Relaxed structures from a DFT study of these cases:
- an O vacancy with added 2 H near the interface of amorphous HfO2 on monolayer WSe2
- an O vacancy near the interface of amorphous HfO2 on monolayer WSe2

They can include metastable forms and reference structures, such as a clean host or a free molecule. Learned potentials proposed many of the starting structures, and made any amorphous part.

A periodic cell (H10Hf50O103Se32W16, charge +4), relaxed in r2SCAN+rVV10:
211
Lattice="13.1978 0 0 0 11.4296 0 0 0 20.1295" pbc="T T T"
Se 8.66 0.642 1.544
Se 2.007 0.639 1.594
Se 5.323 0.676 1.595
Se 11.949 0.653 1.582
Se 0.382 3.506 1.576
Se 3.645 3.483 1.596
Se 6.978 3.501 1.555
Se 10.338 3.493 1.569
Se 2.035 6.37 1.609
Se 5.298 6.364 1.569
Se 8.646 6.399 1.553
Se 11.955 6.362 1.58
Se 0.385 9.222 1.587
Se 7.009 9.25 1.571
Se 10.312 9.231 1.576
Se 3.647 9.255 1.597
W 8.664 2.545 3.199
W 5.328 2.585 3.239
W 3.661 5.399 3.247
W 6.996 5.421 3.197
W 10.291 5.413 3.217
W 5.328 8.301 3.207
W 8.65 8.288 3.23
W 10.295 11.135 3.241
W 7.014 11.152 3.234
W 2.003 2.537 3.26
W 11.944 2.551 3.256
W 0.378 5.41 3.251
W 2.029 8.281 3.262
W 11.941 8.266 3.254
W 0.377 11.119 3.268
W 3.663 11.14 3.259
Se 7.045 3.511 4.844
Se 5.337 6.378 4.827
Se 2.019 0.639 4.94
Se 5.347 0.681 4.907
Se 8.656 0.67 4.901
Se 11.927 0.652 4.925
Se 0.365 3.521 4.928
Se 3.64 3.493 4.899
Se 10.278 3.516 4.892
Se 2.014 6.371 4.907
Se 8.634 6.368 4.873
Se 11.92 6.358 4.915
Se 0.378 9.216 4.937
Se 3.695 9.227 4.904
Se 6.986 9.234 4.886
Se 10.288 9.228 4.915
H 5.932 6.667 6.879
O 5.43 3.767 7.127
H 2.623 5.239 7.281
H 8.297 7.008 7.391
H 0.007 0.296 7.633
Hf 5.6 1.85 7.638
O 1.024 2.162 7.728
O 3.296 5.809 7.677
O 5.904 6.574 7.849
O 11.082 2.366 7.946
O 7.035 0.656 8.041
O 3.576 8.998 7.981
O 12.853 10.912 8.018
O 8.275 7.629 8.135
H 10.125 11.037 8.193
O 4.022 0.808 8.312
H 8.737 4.13 8.398
O 0.881 7.874 8.439
Hf 12.771 3.221 8.547
O 0.044 5.09 8.487
Hf 4.945 4.809 8.671
Hf 2.789 7.429 8.815
O 11.748 8.586 8.946
O 10.647 6.212 9.012
O 9.61 11.342 8.955
Hf 2.382 1.883 9.096
O 5.862 9.779 9.24
O 3.194 3.781 9.31
O 8.821 3.838 9.317
Hf 6.505 7.872 9.349
Hf 3.845 10.387 9.302
O 5.729 2.808 9.428
Hf 9.907 8.074 9.42
Hf 0.317 9.694 9.376
Hf 10.057 1.957 9.537
Hf 12.701 6.717 9.478
O 1.953 11.351 9.625
Hf 7.615 11.097 9.659
O 4.5 6.912 9.907
O 8.227 9.148 9.943
O 6.366 5.279 10.14
O 0.752 2.783 10.233
O 2.348 9.047 10.297
O 11.357 3.539 10.362
O 8.231 1.476 10.466
O 1.723 6.281 10.479
Hf 10.057 5.169 10.687
O 11.351 1.11 10.759
Hf 7.07 3.342 10.833
Hf 2.137 4.386 11.009
O 9.098 6.98 11.042
O 13.165 8.156 11.049
O 3.07 1.755 11.127
O 13.154 10.727 11.142
O 11.745 6.09 11.331
O 10.519 9.113 11.267
O 4.221 10.742 11.359
O 6.425 7.923 11.462
O 7.148 10.568 11.667
O 8.742 4.123 11.822
Hf 5.237 6.155 11.798
Hf 1.861 11.304 11.799
Hf 12.573 2.587 11.972
Hf 1.801 7.862 11.987
Hf 11.323 10.943 12.007
O 3.679 4.909 12.075
Hf 8.491 8.772 12.135
O 6.4 1.889 12.194
O 0.791 4.199 12.434
O 3.83 7.892 12.384
Hf 4.483 1.313 12.46
O 6.19 4.415 12.472
Hf 5.275 9.396 12.634
O 0.871 1.367 12.736
Hf 11.732 7.658 12.665
O 1.545 9.631 13.019
O 9.411 10.69 13.03
Hf 7.672 0.452 13.233
O 11.523 1.167 13.225
O 11.758 3.721 13.395
O 0.528 7.056 13.378
O 3.054 0.285 13.452
O 12.007 9.603 13.539
O 9.798 8.14 13.619
O 5.626 11.332 13.629
O 8.631 2.16 13.715
Hf 7.874 4.172 13.734
O 7.107 8.937 13.683
O 3.757 2.677 13.828
O 5.271 6.374 13.911
O 7.969 6.201 14.057
O 11.497 6.258 14.136
Hf 0.021 5.093 14.22
Hf 4.461 4.468 14.418
Hf 2.004 1.728 14.519
Hf 10.523 2.451 14.493
O 2.754 5.584 14.559
O 4.713 9.042 14.622
O 9.621 4.318 14.707
Hf 0.548 9.73 14.841
O 0.656 3.195 14.938
O 6.382 3.817 15.021
Hf 10.257 9.936 15.023
Hf 6.674 7.535 15.104
Hf 9.718 6.352 15.192
O 7.708 11.23 15.151
Hf 3.411 7.316 15.259
O 1.396 11.395 15.439
O 10.14 0.656 15.499
Hf 5.602 10.721 15.611
O 1.801 8.516 15.762
O 12.091 10.387 15.882
O 10.456 8.173 16.041
O 11.422 2.64 16.331
O 13.04 5.24 16.285
O 5.168 6.966 16.284
O 8.086 7.074 16.419
O 2.411 2.152 16.479
O 4.374 4.054 16.48
O 6.57 9.299 16.622
O 6.159 1.11 16.652
Hf 8.375 0.684 16.948
O 8.315 2.752 16.872
O 4.051 11.106 16.866
Hf 0.233 3.225 16.995
Hf 6.367 3.402 17.034
O 9.822 5.345 17.004
O 2.911 6.652 17.067
O 9.734 10.385 17.083
Hf 11.474 0.477 17.214
Hf 2.055 0.213 17.477
O 12.751 7.974 17.458
O 0.149 1.191 17.595
Hf 10.107 3.49 17.864
O 6.635 5.161 17.896
Hf 1.655 8.008 17.948
Hf 10.805 8.722 17.963
Hf 3.326 3.2 18.062
O 10.012 1.432 18.217
Hf 12.474 6.033 18.171
Hf 4.831 6.467 18.179
O 1.5 3.827 18.343
Hf 8.411 6.416 18.316
O 1.487 9.99 18.319
O 11.967 4.017 18.429
Hf 5.184 0.55 18.474
O 7.383 11.398 18.541
O 5.342 2.642 18.611
Hf 7.012 9.357 18.609
O 8.845 8.43 18.718
O 11.837 10.413 18.689
O 3.208 1.227 18.807
O 10.739 6.867 18.798
O 6.493 7.419 18.895
O 3.671 8.065 18.884
H 12.793 10.288 18.86
O 3.721 5.013 19.13
O 0.918 6.562 19.084
O 8.902 4.495 19.227
H 4.122 8.897 19.182
O 5.248 10.134 19.212
H 2.815 5.348 19.3
H 8.247 4.091 19.819

A periodic cell (H10Hf50O103Se32W16, charge +4), relaxed in r2SCAN+rVV10:
211
Lattice="13.1978 0 0 0 11.4296 0 0 0 20.1295" pbc="T T T"
Se 8.69 0.674 1.545
Se 2.05 0.67 1.608
Se 5.357 0.707 1.609
Se 11.986 0.684 1.588
Se 0.422 3.533 1.585
Se 3.686 3.511 1.611
Se 7.01 3.529 1.561
Se 10.373 3.522 1.571
Se 2.069 6.399 1.614
Se 5.328 6.393 1.574
Se 8.679 6.424 1.551
Se 11.99 6.385 1.58
Se 0.424 9.251 1.589
Se 3.683 9.288 1.608
Se 7.039 9.278 1.577
Se 10.343 9.259 1.57
W 8.7 2.577 3.203
W 10.325 5.441 3.219
W 7.029 5.454 3.199
W 5.362 8.328 3.215
W 8.685 8.315 3.228
W 11.972 8.292 3.248
W 7.048 11.182 3.24
W 10.323 11.16 3.237
W 2.042 2.568 3.274
W 5.368 2.612 3.256
W 11.98 2.586 3.264
W 0.413 5.436 3.258
W 3.697 5.43 3.256
W 2.067 8.309 3.268
W 0.416 11.147 3.271
W 3.706 11.17 3.276
Se 7.083 3.553 4.849
Se 5.375 6.408 4.841
Se 2.057 0.668 4.949
Se 5.394 0.712 4.931
Se 8.691 0.7 4.903
Se 11.954 0.676 4.918
Se 0.405 3.547 4.943
Se 3.685 3.528 4.913
Se 10.312 3.549 4.898
Se 2.047 6.401 4.913
Se 8.669 6.399 4.873
Se 11.951 6.388 4.916
Se 0.409 9.237 4.931
Se 3.734 9.254 4.914
Se 7.024 9.262 4.888
Se 10.321 9.255 4.911
H 6.02 6.606 6.933
H 2.831 5.236 7.08
O 5.514 3.626 7.176
H 12.402 10.798 7.203
H 8.325 7.181 7.342
O 3.419 5.77 7.632
H 0.288 0.428 7.745
Hf 5.718 1.755 7.767
O 0.895 1.923 7.837
O 6.068 6.459 7.895
O 13.097 10.931 7.865
O 10.927 2.339 8.009
O 3.539 8.958 7.971
O 8.294 7.802 8.085
O 7.278 0.697 8.194
O 4.065 0.757 8.373
H 8.708 4.035 8.418
O 0.875 7.76 8.416
O 13.124 4.941 8.547
Hf 12.67 3.061 8.664
Hf 5.003 4.742 8.679
Hf 2.809 7.348 8.783
O 11.786 8.672 8.894
O 10.62 6.288 8.974
Hf 2.401 1.846 9.127
O 5.851 9.744 9.247
O 3.212 3.74 9.289
Hf 3.859 10.321 9.321
O 8.782 3.826 9.359
Hf 12.653 6.64 9.44
Hf 6.546 7.877 9.372
Hf 9.927 8.158 9.399
Hf 0.396 9.561 9.444
O 5.721 2.75 9.517
O 1.923 11.293 9.631
Hf 10.066 1.924 9.688
O 4.509 6.889 9.885
Hf 7.722 11.132 9.873
O 8.216 9.149 10.013
O 9.796 11.243 9.959
O 6.335 5.234 10.196
O 0.814 2.819 10.27
O 2.345 8.967 10.267
O 11.814 1.243 10.444
O 11.267 3.566 10.451
O 1.755 6.237 10.45
O 8.205 1.577 10.666
Hf 9.954 5.211 10.652
Hf 7.045 3.339 10.929
Hf 2.155 4.364 11.008
O 8.974 6.974 10.954
O 13.196 8.087 10.979
O 3.012 1.711 11.136
O 13.092 10.621 11.104
O 11.67 6.107 11.298
O 10.547 8.96 11.277
O 4.175 10.704 11.378
O 6.406 7.915 11.485
Hf 11.15 11.013 11.628
O 7.031 10.565 11.717
Hf 5.223 6.155 11.816
Hf 1.783 11.299 11.815
O 8.707 4.192 11.874
Hf 12.598 2.628 11.952
Hf 1.823 7.8 11.979
O 3.68 4.892 12.103
Hf 8.466 8.716 12.157
O 6.328 1.899 12.276
O 0.812 4.228 12.445
O 3.829 7.864 12.377
Hf 4.442 1.268 12.475
O 6.153 4.423 12.549
Hf 11.734 7.677 12.651
Hf 5.256 9.388 12.66
O 0.75 1.304 12.793
O 11.2 1.267 12.853
O 9.355 10.64 12.948
O 1.539 9.593 12.967
Hf 7.647 0.462 13.255
O 2.99 0.267 13.448
O 0.53 7.064 13.364
O 11.833 3.691 13.486
O 11.965 9.625 13.492
O 9.793 8.093 13.6
O 7.088 8.922 13.708
O 5.581 11.322 13.661
O 8.556 2.186 13.756
O 3.729 2.655 13.826
Hf 7.849 4.197 13.788
O 5.242 6.381 13.943
O 7.96 6.222 14.075
O 11.512 6.258 14.129
Hf 0.049 5.103 14.248
Hf 10.491 2.456 14.42
Hf 4.445 4.453 14.409
Hf 1.989 1.711 14.553
O 2.728 5.579 14.562
O 4.681 9.034 14.64
O 9.622 4.32 14.711
Hf 0.529 9.709 14.795
Hf 10.307 9.937 14.911
O 0.712 3.22 14.988
O 6.355 3.845 15.063
Hf 6.661 7.532 15.137
Hf 9.735 6.368 15.178
O 7.69 11.24 15.155
Hf 3.396 7.302 15.281
O 10.204 0.632 15.379
O 1.385 11.359 15.441
Hf 5.581 10.711 15.632
O 1.761 8.489 15.752
O 12.112 10.351 15.871
O 10.445 8.193 16.003
O 11.407 2.63 16.285
O 13.023 5.251 16.309
O 5.154 6.976 16.32
O 8.088 7.058 16.437
O 2.477 2.085 16.476
O 4.353 4.05 16.492
O 6.562 9.29 16.633
O 6.125 1.095 16.666
O 8.287 2.74 16.867
O 4.034 11.057 16.894
Hf 8.367 0.661 16.952
Hf 0.193 3.236 17.016
O 9.863 5.364 16.996
O 9.743 10.418 17.026
Hf 11.472 0.478 17.144
Hf 6.345 3.4 17.06
O 2.893 6.639 17.085
Hf 2.042 0.18 17.479
O 12.714 7.968 17.467
O 0.145 1.187 17.561
Hf 10.089 3.484 17.803
O 6.628 5.151 17.926
Hf 1.617 7.985 17.948
Hf 10.781 8.758 17.92
Hf 3.318 3.173 18.063
O 10.009 1.422 18.165
Hf 12.41 6.04 18.176
Hf 4.824 6.452 18.203
Hf 8.431 6.434 18.326
O 1.469 9.963 18.335
O 1.491 3.778 18.352
O 11.941 4.005 18.425
Hf 5.16 0.539 18.486
O 7.379 11.392 18.54
O 5.322 2.628 18.635
Hf 6.988 9.35 18.622
O 8.834 8.473 18.703
O 11.819 10.434 18.658
O 3.191 1.199 18.821
O 10.683 6.9 18.8
H 12.773 10.296 18.831
O 6.496 7.411 18.916
O 3.646 8.043 18.909
O 3.701 4.994 19.137
O 0.869 6.539 19.084
O 8.924 4.491 19.207
H 4.084 8.877 19.209
O 5.239 10.137 19.248
H 2.791 5.327 19.29
H 8.26 4.084 19.787

A periodic cell (H10Hf50O103Se32W16, charge +2), relaxed in r2SCAN+rVV10:
211
Lattice="13.1978 0 0 0 11.4296 0 0 0 20.1295" pbc="T T T"
Se 8.622 0.66 1.502
Se 0.339 3.521 1.53
Se 6.945 3.518 1.482
Se 10.287 3.516 1.506
Se 5.255 6.396 1.506
Se 8.616 6.412 1.489
Se 11.924 6.378 1.538
Se 6.973 9.272 1.53
Se 10.278 9.251 1.529
Se 1.971 0.641 1.569
Se 5.281 0.68 1.554
Se 11.914 0.663 1.553
Se 3.602 3.49 1.56
Se 1.976 6.4 1.554
Se 0.347 9.239 1.555
Se 3.607 9.283 1.575
W 6.952 5.442 3.128
W 1.946 2.54 3.22
W 5.308 2.589 3.187
W 8.62 2.571 3.15
W 11.896 2.576 3.206
W 0.339 5.42 3.214
W 3.622 5.44 3.179
W 10.257 5.429 3.166
W 1.989 8.296 3.234
W 5.291 8.316 3.167
W 8.616 8.306 3.178
W 11.901 8.279 3.212
W 0.345 11.128 3.246
W 10.248 11.147 3.201
W 3.639 11.16 3.245
W 6.97 11.172 3.193
Se 3.594 3.533 4.804
Se 10.23 3.541 4.841
Se 7.003 3.553 4.788
Se 5.304 6.392 4.788
Se 8.591 6.382 4.807
Se 6.954 9.249 4.841
Se 1.985 0.656 4.918
Se 5.334 0.707 4.89
Se 8.608 0.695 4.859
Se 11.88 0.671 4.88
Se 0.318 3.529 4.89
Se 1.983 6.378 4.87
Se 11.878 6.371 4.875
Se 0.336 9.221 4.908
Se 3.665 9.236 4.889
Se 10.245 9.239 4.873
H 4.864 3.53 6.404
H 5.817 6.678 7.042
H 11.156 1.714 7.083
O 5.375 3.464 7.231
H 2.815 5.726 7.192
H 8.506 7.046 7.298
H 0.432 0.399 7.523
O 3.535 6.11 7.713
O 0.119 10.933 7.729
O 1.004 2.158 7.78
O 11.077 2.331 7.827
O 6.14 6.321 7.885
O 8.42 7.725 7.982
Hf 5.953 1.646 8.121
O 2.83 9.423 8.193
O 4.051 0.957 8.295
O 0.001 5.11 8.484
O 1.052 7.721 8.553
Hf 12.808 3.268 8.66
Hf 4.983 4.816 8.824
O 11.959 8.695 8.928
O 6.085 11.164 8.923
O 10.725 6.43 9.019
Hf 2.432 1.905 9.12
Hf 2.989 7.564 9.12
Hf 0.667 9.71 9.117
O 3.201 3.823 9.185
Hf 10.029 8.293 9.292
O 5.036 8.565 9.319
Hf 4.1 10.47 9.297
Hf 6.857 7.504 9.468
Hf 10.007 1.997 9.599
O 5.863 2.983 9.571
O 8.844 3.726 9.575
Hf 12.756 6.755 9.576
O 8.124 9.205 9.832
O 9.905 11.219 9.785
O 2.113 11.415 9.797
Hf 7.849 11.223 9.933
O 11.344 3.643 10.221
O 6.52 5.484 10.186
O 4.137 6.119 10.211
O 0.86 2.931 10.251
O 11.769 1.321 10.444
Hf 9.939 5.219 10.576
O 1.682 6.263 10.61
O 2.282 9.051 10.627
O 8.799 7.026 10.692
Hf 7.335 3.318 10.975
Hf 2.363 4.383 11.042
O 13.103 10.575 10.956
O 8.534 1.498 11.059
O 3.209 2.106 11.127
O 13.136 8.02 11.213
O 10.494 8.958 11.223
O 11.584 6.054 11.399
O 4.28 10.771 11.36
Hf 11.217 11.028 11.479
O 6.408 7.854 11.569
O 7.083 10.507 11.694
Hf 1.77 10.992 11.846
Hf 12.695 2.601 11.897
Hf 5.272 6.073 11.93
O 6.337 1.827 12.134
O 8.866 4.346 12.076
Hf 8.458 8.716 12.082
Hf 1.74 7.746 12.154
Hf 4.418 1.303 12.447
O 0.894 4.232 12.408
O 3.779 4.71 12.385
O 6.345 4.394 12.487
O 3.84 7.815 12.46
Hf 5.283 9.372 12.618
O 0.821 1.247 12.67
Hf 11.704 7.64 12.684
O 11.321 1.181 12.867
O 9.372 10.656 12.901
Hf 7.663 0.498 13.169
O 1.386 9.505 13.173
O 11.788 3.7 13.349
O 2.99 0.168 13.385
O 9.743 8.011 13.494
O 0.445 7.103 13.614
O 11.89 9.561 13.622
O 5.626 11.32 13.632
O 7.145 8.932 13.701
O 8.549 2.248 13.763
Hf 7.853 4.231 13.914
O 3.722 2.495 13.989
O 7.975 6.227 14.085
O 5.243 6.301 14.058
Hf 0.052 5.055 14.166
O 11.455 6.183 14.169
Hf 10.53 2.41 14.291
Hf 1.912 1.534 14.505
Hf 4.275 4.377 14.466
O 2.663 5.617 14.584
O 4.791 9.012 14.628
O 0.7 3.119 14.848
Hf 10.217 10.071 14.83
O 6.247 3.878 15.062
O 9.601 4.256 15.129
Hf 6.644 7.54 15.106
Hf 0.335 9.428 15.055
O 7.718 11.317 15.123
Hf 9.752 6.489 15.163
Hf 3.481 7.307 15.273
O 10.156 0.689 15.361
O 1.242 11.246 15.459
Hf 5.624 10.733 15.578
O 2.04 8.606 15.79
O 10.177 8.358 15.93
O 11.938 10.371 15.982
O 11.513 2.602 16.119
O 13.171 5.191 16.174
O 7.963 6.837 16.439
O 5.186 7.093 16.401
O 2.311 2.086 16.496
O 4.228 3.997 16.537
O 6.084 1.136 16.634
O 6.675 9.333 16.588
O 12.862 8.046 16.846
O 4.016 11.075 16.82
Hf 8.326 0.783 16.943
O 8.144 2.86 16.869
Hf 0.253 3.218 16.922
Hf 6.21 3.398 17.068
O 10.224 5.831 17.087
O 2.941 6.596 17.082
Hf 11.408 0.582 17.177
O 9.631 10.59 17.17
Hf 10.101 3.727 17.282
Hf 1.958 0.152 17.436
O 0.098 1.193 17.617
Hf 1.675 8.021 17.846
Hf 10.811 8.889 17.808
Hf 12.373 6.12 17.921
O 9.973 1.689 18.025
O 6.453 5.141 18.04
Hf 3.227 3.124 18.11
O 11.91 4.097 18.186
Hf 4.736 6.486 18.234
Hf 8.164 6.431 18.333
O 1.385 9.962 18.341
Hf 5.1 0.509 18.429
O 1.428 3.769 18.392
O 7.324 0.05 18.538
Hf 7.091 9.43 18.55
O 8.871 8.365 18.598
O 5.247 2.587 18.657
O 11.769 10.524 18.695
O 3.133 1.135 18.805
O 9.003 4.573 18.927
O 0.803 6.624 18.889
O 6.46 7.497 18.903
O 3.606 8.101 18.917
H 12.716 10.396 18.903
O 11.262 7.393 18.954
O 3.625 4.987 19.142
H 4.113 8.932 19.137
H 2.7 5.3 19.229
O 5.266 10.09 19.151
H 8.469 3.982 19.476

A periodic cell (H10Hf50O103Se32W16, charge +2), relaxed in r2SCAN+rVV10:
211
Lattice="13.1978 0 0 0 11.4296 0 0 0 20.1295" pbc="T T T"
Se 8.64 0.668 1.533
Se 6.964 3.528 1.505
Se 10.306 3.523 1.527
Se 5.269 6.407 1.524
Se 8.634 6.423 1.51
Se 1.986 0.654 1.593
Se 5.297 0.693 1.579
Se 11.927 0.673 1.574
Se 0.354 3.526 1.555
Se 3.619 3.5 1.581
Se 1.988 6.41 1.571
Se 11.936 6.388 1.557
Se 0.359 9.25 1.575
Se 3.622 9.295 1.592
Se 6.989 9.284 1.553
Se 10.292 9.264 1.555
W 6.968 5.456 3.146
W 1.966 2.552 3.245
W 5.323 2.603 3.211
W 8.643 2.583 3.173
W 11.91 2.579 3.235
W 0.352 5.43 3.233
W 10.274 5.434 3.188
W 3.636 5.45 3.198
W 5.305 8.327 3.187
W 8.633 8.316 3.203
W 11.915 8.287 3.234
W 6.983 11.184 3.219
W 10.273 11.159 3.234
W 2.003 8.307 3.251
W 0.353 11.141 3.267
W 3.654 11.17 3.267
Se 3.611 3.549 4.835
Se 7.028 3.569 4.802
Se 5.317 6.403 4.803
Se 8.61 6.389 4.828
Se 1.996 0.665 4.938
Se 5.346 0.721 4.917
Se 8.625 0.708 4.886
Se 11.901 0.683 4.919
Se 0.333 3.539 4.913
Se 10.253 3.546 4.873
Se 1.993 6.39 4.885
Se 11.893 6.378 4.897
Se 0.35 9.232 4.927
Se 3.678 9.245 4.907
Se 10.264 9.248 4.9
Se 6.966 9.259 4.864
H 4.972 3.508 6.387
H 5.808 6.681 7.03
O 5.446 3.461 7.238
H 2.812 5.679 7.17
H 8.474 7.077 7.275
H 0.374 0.37 7.539
O 3.518 6.081 7.696
O 1.055 2.126 7.769
H 6.395 10.206 7.837
O 0.095 10.896 7.758
O 11.085 2.463 7.878
O 6.128 6.331 7.877
O 8.387 7.753 7.964
Hf 5.927 1.664 8.142
O 2.763 9.393 8.18
O 4.155 0.907 8.539
O 13.149 5.092 8.473
O 1.012 7.688 8.541
O 6.22 10.9 8.495
Hf 12.793 3.217 8.584
Hf 4.984 4.827 8.827
O 11.926 8.666 8.919
O 10.679 6.404 9.004
Hf 2.927 7.497 9.107
Hf 0.617 9.671 9.139
Hf 2.409 1.901 9.17
O 3.207 3.8 9.172
Hf 10 8.274 9.287
O 5.003 8.538 9.302
Hf 3.994 10.369 9.339
Hf 10.128 2.06 9.494
Hf 6.852 7.495 9.477
O 5.833 3.042 9.583
O 8.846 3.711 9.554
Hf 12.713 6.713 9.563
O 9.864 11.263 9.695
O 8.107 9.211 9.833
O 2.076 11.394 9.822
Hf 7.881 11.268 9.961
O 0.864 2.919 10.24
O 6.503 5.535 10.176
O 4.093 6.079 10.222
O 11.362 3.643 10.34
O 11.817 1.304 10.389
Hf 9.921 5.2 10.577
O 1.665 6.261 10.591
O 2.317 9.044 10.597
O 8.788 7.029 10.693
Hf 7.361 3.223 10.951
Hf 2.368 4.38 11.034
O 13.056 10.56 10.98
O 8.554 1.458 11.105
O 3.178 2.124 11.17
O 13.145 8.03 11.185
O 10.476 8.998 11.202
O 4.327 10.766 11.35
O 11.558 6.091 11.381
Hf 11.177 11.074 11.444
O 6.385 7.861 11.568
O 7.078 10.519 11.671
Hf 12.669 2.648 11.869
Hf 5.271 6.053 11.927
Hf 1.692 11.024 11.871
O 6.322 1.801 12.137
O 8.856 4.317 12.063
Hf 1.738 7.753 12.144
Hf 8.452 8.723 12.072
O 0.885 4.247 12.392
O 6.344 4.369 12.447
O 3.769 4.705 12.397
Hf 4.406 1.288 12.452
O 3.826 7.813 12.473
Hf 5.276 9.362 12.629
O 0.779 1.252 12.691
Hf 11.708 7.662 12.672
O 11.276 1.225 12.813
O 9.368 10.658 12.897
Hf 7.664 0.5 13.168
O 1.37 9.505 13.165
O 2.97 0.161 13.375
O 11.801 3.714 13.374
O 9.743 8.01 13.473
O 0.452 7.105 13.598
O 11.887 9.557 13.645
O 5.623 11.308 13.639
O 7.143 8.936 13.695
O 8.526 2.251 13.782
Hf 7.831 4.234 13.888
O 3.725 2.48 14.004
O 5.245 6.289 14.05
O 7.971 6.231 14.065
Hf 0.063 5.065 14.168
O 11.464 6.202 14.16
Hf 10.518 2.427 14.281
Hf 1.905 1.538 14.51
Hf 4.261 4.37 14.471
O 2.652 5.614 14.592
O 4.793 9.002 14.638
Hf 10.207 10.074 14.83
O 0.722 3.137 14.857
O 6.236 3.878 15.056
O 9.59 4.264 15.113
Hf 9.753 6.487 15.145
Hf 6.642 7.535 15.099
Hf 0.325 9.425 15.068
O 7.729 11.307 15.127
O 10.181 0.694 15.339
Hf 3.478 7.304 15.271
O 1.234 11.246 15.463
Hf 5.631 10.729 15.583
O 2.039 8.603 15.788
O 10.162 8.357 15.922
O 11.93 10.357 16.005
O 11.512 2.615 16.111
O 13.169 5.2 16.178
O 7.961 6.827 16.427
O 5.187 7.078 16.394
O 2.314 2.082 16.5
O 4.224 4 16.544
O 6.088 1.134 16.631
O 6.675 9.325 16.593
O 12.863 8.048 16.842
O 4.019 11.074 16.823
Hf 8.324 0.787 16.943
O 8.144 2.868 16.87
Hf 0.252 3.227 16.924
Hf 6.209 3.401 17.063
O 10.227 5.833 17.074
O 2.943 6.597 17.086
Hf 11.409 0.591 17.168
O 9.629 10.597 17.154
Hf 10.1 3.734 17.273
Hf 1.958 0.153 17.439
O 0.097 1.199 17.615
Hf 1.678 8.021 17.85
Hf 10.816 8.898 17.794
Hf 12.37 6.124 17.923
O 9.973 1.692 18.017
O 6.455 5.141 18.04
Hf 3.228 3.124 18.114
O 11.908 4.102 18.187
Hf 4.738 6.484 18.233
Hf 8.168 6.435 18.323
O 1.387 9.962 18.343
Hf 5.101 0.51 18.428
O 1.429 3.773 18.393
O 7.326 0.052 18.537
O 8.872 8.369 18.587
Hf 7.093 9.431 18.552
O 5.25 2.587 18.654
O 11.751 10.538 18.701
O 3.134 1.134 18.81
O 9.011 4.584 18.927
O 0.8 6.63 18.892
O 11.26 7.403 18.947
O 6.463 7.497 18.903
O 3.61 8.1 18.921
H 12.693 10.413 18.926
H 4.114 8.931 19.147
O 3.631 4.986 19.15
H 2.707 5.3 19.241
O 5.271 10.095 19.162
H 8.479 3.993 19.478
